Relaxed surfaces of Ba4Bi3 (I-43d)

Miller indices refer to the conventional cell with roughly a = 10.6 Å. A slab's termination, or an adsorbate's site, needn't be the most stable one. Unless it was free, the lattice is the bulk crystal's, which may come from another functional.

A (310) slab (24 Ba and 18 Bi atoms), relaxed in RPBE with the first 14 atoms held:
42
Lattice="10.8743 0 0 -5.4372 17.1938 0 0 0 25.2002" pbc="T T F"
Bi -2.719 9.027 11.339
Bi 0 13.325 11.339
Ba 0.769 2.466 11.395
Ba 4.668 8.111 11.656
Ba 1.95 16.708 11.656
Bi 1.359 6.018 11.769
Ba 4.668 3.925 11.881
Ba -3.487 12.522 11.881
Ba 0.769 9.569 12.142
Bi 8.156 3.009 12.198
Bi 5.437 15.904 12.198
Ba -1.95 16.221 13.115
Bi 4.078 11.176 13.488
Ba 8.925 6.131 13.861
Ba 5.848 9.429 8.021
Bi -0.269 3.116 8.058
Bi 2.459 15.985 8.148
Bi -3.874 12.915 8.238
Ba 2.299 5.896 8.326
Ba 7.021 2.313 8.362
Ba -0.881 15.149 8.419
Ba -5.012 16.556 8.621
Bi 5.712 5.822 8.792
Bi 2.451 9.541 8.838
Ba -0.882 10.935 8.786
Ba -1.836 5.845 9.838
Bi 3.888 1.024 9.931
Ba 3.44 12.923 10.023
Ba 0.574 12.783 14.825
Ba 10.082 1.125 14.895
Bi 2.828 1.937 15.045
Bi 5.419 6.528 15.016
Ba 7.545 9.874 15.012
Ba 4.702 14.159 15.086
Ba 1.898 5.344 15.338
Bi 1.572 16.28 15.471
Ba 6.325 2.904 15.639
Bi 0.05 8.83 15.599
Bi -2.787 13.488 15.604
Ba 3.394 9.191 16.192
Bi -1.261 4.071 16.674
Ba -1.485 16.347 17.106

A (310) slab with N added as an adsorbate (24 Ba, 18 Bi and 1 N atoms), relaxed in RPBE with the first 28 atoms held:
43
Lattice="10.8743 0 0 -5.4372 17.1938 0 0 0 25.2002" pbc="T T F"
Bi -0.269 3.116 6.808
Ba 5.848 9.429 6.771
Bi 2.459 15.985 6.898
Bi -3.874 12.915 6.988
Ba 7.021 2.313 7.112
Ba 2.299 5.896 7.076
Ba -0.881 15.149 7.169
Ba -5.012 16.556 7.371
Bi 5.712 5.822 7.542
Ba -0.882 10.935 7.536
Bi 2.451 9.541 7.588
Ba -1.836 5.845 8.588
Bi 3.888 1.024 8.681
Ba 3.44 12.923 8.773
Ba 0.769 2.466 10.145
Bi -2.719 9.027 10.089
Bi 0 13.325 10.089
Ba 4.668 8.111 10.406
Ba 1.95 16.708 10.406
Bi 1.359 6.018 10.519
Ba 4.668 3.925 10.631
Ba -3.487 12.522 10.631
Bi 8.156 3.009 10.948
Ba 0.769 9.569 10.892
Bi 5.437 15.904 10.948
Ba -1.95 16.221 11.865
Bi 4.078 11.176 12.238
Ba 8.925 6.131 12.611
Ba 0.789 13.103 13.495
Ba 7.525 9.866 13.786
Bi 2.865 1.899 13.87
Ba 10.112 1.897 13.925
Ba 4.877 14.307 13.877
Ba 1.787 5.265 14.046
Bi 5.508 6.566 13.956
Ba 6.195 2.897 14.278
Bi -2.614 13.438 14.349
Bi 1.769 16.497 14.365
N -0.825 4.465 14.524
Bi -0.099 8.49 14.908
Ba 3.356 9.119 14.928
Ba -1.386 16.346 15.875
Bi -1.34 5.866 16.044

A (310) slab with N added as an adsorbate (24 Ba, 18 Bi and 1 N atoms), relaxed in RPBE with the first 28 atoms held:
43
Lattice="10.8743 0 0 -5.4372 17.1938 0 0 0 25.2002" pbc="T T F"
Bi -0.269 3.116 6.808
Ba 5.848 9.429 6.771
Bi 2.459 15.985 6.898
Bi -3.874 12.915 6.988
Ba 7.021 2.313 7.112
Ba 2.299 5.896 7.076
Ba -0.881 15.149 7.169
Ba -5.012 16.556 7.371
Bi 5.712 5.822 7.542
Ba -0.882 10.935 7.536
Bi 2.451 9.541 7.588
Ba -1.836 5.845 8.588
Bi 3.888 1.024 8.681
Ba 3.44 12.923 8.773
Ba 0.769 2.466 10.145
Bi -2.719 9.027 10.089
Bi 0 13.325 10.089
Ba 4.668 8.111 10.406
Ba 1.95 16.708 10.406
Bi 1.359 6.018 10.519
Ba 4.668 3.925 10.631
Ba -3.487 12.522 10.631
Bi 8.156 3.009 10.948
Ba 0.769 9.569 10.892
Bi 5.437 15.904 10.948
Ba -1.95 16.221 11.865
Bi 4.078 11.176 12.238
Ba 8.925 6.131 12.611
Ba 9.796 1.098 13.594
Ba 0.515 12.815 13.578
Bi 5.555 6.691 13.819
Ba 7.608 9.881 13.759
Ba 4.671 14.177 13.801
Ba 2.202 5.721 13.878
Bi 1.279 16.363 14.186
Bi 2.35 2.103 14.351
Bi 0.117 8.794 14.385
Bi -2.845 13.481 14.367
Ba 6.533 3.109 14.584
N 9.025 3.259 14.771
Ba 3.446 9.355 15.023
Bi -0.091 3.669 15.855
Ba -1.675 16.306 15.974

A (310) slab (24 Ba and 18 Bi atoms), relaxed in RPBE with the first 28 atoms held:
42
Lattice="10.8743 0 0 -5.4372 17.1938 0 0 0 25.2002" pbc="T T F"
Bi -0.269 3.116 6.808
Ba 5.848 9.429 6.771
Bi 2.459 15.985 6.898
Bi -3.874 12.915 6.988
Ba 7.021 2.313 7.112
Ba 2.299 5.896 7.076
Ba -0.881 15.149 7.169
Ba -5.012 16.556 7.371
Bi 5.712 5.822 7.542
Ba -0.882 10.935 7.536
Bi 2.451 9.541 7.588
Ba -1.836 5.845 8.588
Bi 3.888 1.024 8.681
Ba 3.44 12.923 8.773
Ba 0.769 2.466 10.145
Bi -2.719 9.027 10.089
Bi 0 13.325 10.089
Ba 4.668 8.111 10.406
Ba 1.95 16.708 10.406
Bi 1.359 6.018 10.519
Ba 4.668 3.925 10.631
Ba -3.487 12.522 10.631
Bi 8.156 3.009 10.948
Ba 0.769 9.569 10.892
Bi 5.437 15.904 10.948
Ba -1.95 16.221 11.865
Bi 4.078 11.176 12.238
Ba 8.925 6.131 12.611
Ba 10.037 1.066 13.486
Ba 0.691 12.923 13.544
Bi 5.48 6.437 13.774
Bi 2.694 1.936 13.891
Ba -3.091 9.818 13.881
Ba 4.815 14.134 13.856
Ba 1.984 5.451 14.052
Ba 6.094 2.769 14.25
Bi 0.385 8.94 14.355
Bi -2.688 13.435 14.374
Bi 1.629 16.386 14.351
Ba 3.73 9.201 15.005
Ba -1.515 16.318 15.891
Bi -1.238 6.998 15.951
